Relaxed structures: Ir(001) on Zr-ended SrZrO3(101) (orthorhombic perovskite structure)

The metal film is strained to fit the substrate, and the learned potential PET-MAD placed it. DFT then relaxed the substrate's upper half and the film's two nearest planes, with the rest of the film rigid.

The substrate's slab alone (24 O, 8 Sr and 8 Zr atoms), relaxed in r2SCAN+rVV10:
40
Lattice="0 8.1875 0 -8.2028 0 0 0 0 25.3109" pbc="T T F"
O -3.817 0.35 5.502
O -3.817 3.743 5.502
O -0.202 4.5 5.5
Sr -6.499 6.141 5.531
Sr -2.002 6.142 5.512
O -0.201 7.784 5.501
Sr -5.771 2.047 5.717
Sr -1.976 2.047 5.717
O -7.9 2.047 7.051
O -6.089 4.44 7.231
O -6.089 7.843 7.231
O -3.619 6.141 7.321
Zr -8.147 0.014 7.489
Zr -8.147 4.08 7.487
Zr -4.026 4.1 7.489
Zr -4.026 8.182 7.489
O -1.981 0.325 7.832
O -4.417 2.047 7.765
O -1.981 3.769 7.832
O -0.16 6.141 7.92
Sr -6.216 6.14 9.537
O -7.797 0.318 9.567
O -7.798 3.776 9.567
O -4.304 4.422 9.605
Sr -2.05 6.14 9.643
O -4.304 7.859 9.605
Sr -1.929 2.046 9.819
Sr -5.959 2.047 9.867
O -1.962 4.172 11.273
O -8.057 6.14 11.287
O -1.962 8.108 11.271
O -3.918 2.046 11.385
Zr -8.086 0.026 11.507
Zr -8.086 4.066 11.507
Zr -4.041 4.166 11.555
Zr -4.04 8.115 11.555
O -6.065 0.108 11.789
O -0.098 2.046 11.79
O -6.065 3.983 11.789
O -3.976 6.14 12.007

The strained film alone (36 Ir atoms), relaxed in r2SCAN+rVV10:
36
Lattice="0 8.1875 0 -8.2028 0 0 0 0 25.3109" pbc="T T F"
Ir -6.304 0.356 14.349
Ir -3.57 0.356 14.349
Ir -0.836 0.356 14.349
Ir -6.304 3.085 14.349
Ir -3.57 3.085 14.349
Ir -0.836 3.085 14.349
Ir -6.304 5.814 14.349
Ir -3.57 5.814 14.349
Ir -0.836 5.814 14.349
Ir -7.671 1.721 16.15
Ir -4.937 1.721 16.15
Ir -2.202 1.721 16.15
Ir -7.671 4.45 16.15
Ir -4.937 4.45 16.15
Ir -2.202 4.45 16.15
Ir -7.671 7.179 16.15
Ir -4.937 7.179 16.15
Ir -2.202 7.179 16.15
Ir -6.303 0.357 18.073
Ir -3.569 0.357 18.073
Ir -0.835 0.357 18.073
Ir -6.303 3.086 18.073
Ir -3.569 3.086 18.073
Ir -0.835 3.086 18.073
Ir -6.303 5.816 18.073
Ir -3.569 5.816 18.073
Ir -0.835 5.816 18.073
Ir -7.67 1.722 19.99
Ir -4.936 1.722 19.99
Ir -2.202 1.722 19.99
Ir -7.67 4.451 19.99
Ir -4.936 4.451 19.99
Ir -2.202 4.451 19.99
Ir -7.67 7.18 19.99
Ir -4.936 7.18 19.99
Ir -2.202 7.18 19.99
